Relaxed structures from a DFT study of these cases:
- interstitial S in Pd (Fm-3m)
- a neutral Pd vacancy in Pd (Fm-3m)
- S trapped at a vacancy in Pd (Fm-3m)
- S migration by the interstitial mechanism in Pd (Fm-3m)

They can include metastable forms, forms that only their symmetry keeps from distorting, and reference structures, such as a clean host or a free molecule. Many lattices were held, and may come from another functional. Learned potentials proposed many of the starting structures, and made any amorphous part.

A supercell (108 Pd and 1 S atoms), relaxed in r2SCAN:
109
Lattice="0 -11.7444 0 -11.7444 0 0 0 0 -11.7444" pbc="T T T"
S -9.786 -9.789 -9.788
Pd -7.62 -9.788 -9.787
Pd -3.914 -9.788 -9.787
Pd -0.209 -9.788 -9.787
Pd -5.829 -7.788 -9.787
Pd -2 -7.788 -9.787
Pd -9.787 -7.622 -9.787
Pd -7.787 -5.83 -9.787
Pd -3.914 -5.847 -9.787
Pd -0.042 -5.83 -9.787
Pd -9.787 -3.915 -9.787
Pd -5.846 -3.916 -9.787
Pd -1.984 -3.916 -9.787
Pd -7.787 -2.001 -9.787
Pd -3.915 -1.985 -9.787
Pd -0.043 -2.002 -9.787
Pd -9.787 -0.21 -9.787
Pd -5.829 -0.043 -9.787
Pd -2 -0.043 -9.787
Pd -5.828 -9.788 -7.787
Pd -2 -9.788 -7.787
Pd -7.797 -7.798 -7.797
Pd -3.914 -7.817 -7.816
Pd -0.032 -7.798 -7.797
Pd -5.858 -5.859 -7.816
Pd -1.971 -5.858 -7.816
Pd -9.787 -5.83 -7.787
Pd -7.816 -3.915 -7.816
Pd -3.915 -3.916 -7.811
Pd -0.013 -3.916 -7.816
Pd -9.787 -2.001 -7.787
Pd -5.858 -1.972 -7.816
Pd -1.972 -1.973 -7.816
Pd -7.797 -0.033 -7.797
Pd -3.914 -0.014 -7.816
Pd -0.032 -0.033 -7.797
Pd -9.787 -9.788 -7.621
Pd -5.858 -7.817 -5.858
Pd -1.971 -7.817 -5.858
Pd -7.816 -5.859 -5.858
Pd -3.915 -5.864 -5.864
Pd -0.013 -5.858 -5.858
Pd -5.864 -3.915 -5.864
Pd -1.966 -3.915 -5.864
Pd -7.816 -1.972 -5.858
Pd -3.915 -1.966 -5.864
Pd -0.013 -1.973 -5.858
Pd -5.858 -0.013 -5.858
Pd -1.972 -0.014 -5.858
Pd -7.787 -9.788 -5.829
Pd -3.914 -9.788 -5.846
Pd -0.042 -9.788 -5.829
Pd -9.787 -7.788 -5.829
Pd -9.787 -3.916 -5.846
Pd -9.787 -0.043 -5.829
Pd -9.787 -9.788 -3.915
Pd -5.846 -9.787 -3.915
Pd -1.984 -9.788 -3.915
Pd -7.816 -7.817 -3.915
Pd -3.915 -7.811 -3.915
Pd -0.013 -7.817 -3.915
Pd -5.864 -5.865 -3.915
Pd -1.965 -5.864 -3.915
Pd -9.787 -5.847 -3.915
Pd -7.81 -3.916 -3.915
Pd -3.915 -3.916 -3.915
Pd -0.018 -3.916 -3.915
Pd -9.787 -1.984 -3.915
Pd -5.864 -1.966 -3.915
Pd -1.966 -1.966 -3.915
Pd -7.816 -0.014 -3.915
Pd -3.915 -0.019 -3.915
Pd -0.013 -0.014 -3.915
Pd -7.787 -9.788 -2
Pd -3.915 -9.788 -1.984
Pd -0.043 -9.788 -2.001
Pd -9.787 -7.787 -2.001
Pd -5.858 -7.817 -1.972
Pd -1.972 -7.817 -1.972
Pd -7.816 -5.859 -1.972
Pd -3.915 -5.865 -1.966
Pd -0.013 -5.859 -1.972
Pd -9.787 -3.916 -1.984
Pd -5.864 -3.916 -1.966
Pd -1.966 -3.916 -1.966
Pd -7.816 -1.972 -1.972
Pd -3.915 -1.966 -1.966
Pd -0.013 -1.973 -1.972
Pd -9.787 -0.043 -2.001
Pd -5.858 -0.013 -1.972
Pd -1.972 -0.013 -1.972
Pd -9.787 -9.788 -0.209
Pd -5.829 -9.788 -0.042
Pd -2 -9.788 -0.043
Pd -7.797 -7.798 -0.032
Pd -3.914 -7.817 -0.013
Pd -0.032 -7.798 -0.032
Pd -5.858 -5.859 -0.013
Pd -1.971 -5.859 -0.013
Pd -9.787 -5.83 -0.042
Pd -7.816 -3.916 -0.013
Pd -3.915 -3.916 -0.019
Pd -0.013 -3.916 -0.013
Pd -9.787 -2.002 -0.043
Pd -5.858 -1.972 -0.013
Pd -1.972 -1.973 -0.013
Pd -7.797 -0.033 -0.032
Pd -3.914 -0.014 -0.014
Pd -0.032 -0.033 -0.033

A supercell (107 Pd and 1 S atoms), relaxed in r2SCAN:
108
Lattice="0 -11.7444 0 -11.7444 0 0 0 0 -11.7444" pbc="T T T"
Pd -9.799 -9.798 -11.724
Pd -5.873 -9.787 -11.74
Pd -1.946 -9.8 -11.724
Pd -7.83 -7.83 -11.741
Pd -3.915 -7.831 -11.741
Pd 0 -7.828 -11.734
Pd -9.787 -5.873 -11.74
Pd -5.872 -5.872 -11.737
Pd -1.958 -5.873 -11.74
Pd -7.831 -3.914 -11.741
Pd -3.913 -3.913 -11.742
Pd 0 -3.918 -11.734
Pd -5.873 -1.957 -11.74
Pd -9.801 -1.946 -11.725
Pd -1.942 -1.944 -11.724
Pd -7.829 0 -11.734
Pd -3.917 -0.001 -11.734
Pd -7.834 -9.791 -9.786
Pd -3.911 -9.791 -9.787
Pd 0.001 -9.799 -9.781
Pd -9.79 -7.834 -9.786
Pd -5.872 -7.833 -9.789
Pd -1.954 -7.835 -9.787
Pd -7.833 -5.872 -9.789
Pd -3.911 -5.872 -9.79
Pd -0.001 -5.873 -9.78
Pd -9.791 -3.911 -9.787
Pd -5.872 -3.911 -9.79
Pd -1.953 -3.91 -9.787
Pd -7.835 -1.954 -9.787
Pd -3.91 -1.954 -9.786
Pd 0 -1.946 -9.781
Pd -9.799 0 -9.782
Pd -5.872 -0.001 -9.78
Pd -1.946 0 -9.781
Pd -9.787 -9.788 -7.833
Pd -5.872 -9.781 -7.835
Pd -1.958 -9.788 -7.833
Pd -7.829 -7.829 -7.834
Pd -3.916 -7.829 -7.835
Pd 0 -7.824 -7.829
Pd -9.78 -5.873 -7.835
Pd -5.872 -5.872 -7.838
Pd -1.965 -5.873 -7.835
Pd -7.829 -3.916 -7.835
Pd -3.915 -3.916 -7.835
Pd 0 -3.922 -7.828
Pd -9.788 -1.958 -7.833
Pd -5.873 -1.965 -7.835
Pd -1.957 -1.957 -7.832
Pd -7.824 0 -7.829
Pd -3.922 0 -7.828
Pd 0 0 -7.829
Pd -7.824 -9.783 -5.877
Pd -3.922 -9.784 -5.877
Pd 0 -9.777 -5.883
Pd -9.783 -7.825 -5.877
Pd -5.872 -7.828 -5.874
Pd -1.962 -7.824 -5.878
Pd -7.828 -5.873 -5.874
Pd -3.917 -5.873 -5.874
Pd 0 -5.875 -5.887
Pd -9.783 -3.922 -5.878
Pd -5.872 -3.917 -5.874
Pd -1.961 -3.922 -5.878
Pd -7.824 -1.962 -5.878
Pd -3.921 -1.962 -5.878
Pd 0 -1.968 -5.883
Pd -9.776 0 -5.884
Pd -5.874 0 -5.887
Pd -1.968 0 -5.883
Pd 0.001 0.001 -3.977
Pd -9.773 -9.774 -3.933
Pd -5.873 -9.79 -3.912
Pd -1.972 -9.773 -3.936
Pd -7.825 -7.826 -3.913
Pd -3.92 -7.826 -3.914
Pd 0 -7.828 -3.916
Pd -9.789 -5.874 -3.913
Pd -5.872 -5.872 -3.915
Pd -1.956 -5.874 -3.913
Pd -7.826 -3.92 -3.914
Pd -3.919 -3.92 -3.914
Pd 0 -3.922 -3.918
Pd -9.773 -1.973 -3.936
Pd -5.873 -1.956 -3.913
Pd -1.972 -1.972 -3.936
Pd -7.827 -0.001 -3.916
Pd -3.92 -0.001 -3.918
Pd -1.973 -11.742 -1.987
Pd -7.827 -9.783 -1.951
Pd -3.92 -9.783 -1.953
Pd -0.001 -9.774 -1.98
Pd -9.782 -7.827 -1.951
Pd -5.873 -7.826 -1.953
Pd -1.963 -7.827 -1.952
Pd -7.826 -5.872 -1.954
Pd -3.918 -5.872 -1.953
Pd 0 -5.873 -1.953
Pd -9.782 -3.92 -1.953
Pd -5.872 -3.918 -1.953
Pd -1.962 -3.919 -1.953
Pd -11.742 -1.976 -1.988
Pd -7.828 -1.962 -1.952
Pd -3.918 -1.962 -1.953
Pd -9.775 -0.001 -1.98
Pd -5.873 -0.001 -1.953
S -0.01 -0.01 -0.701
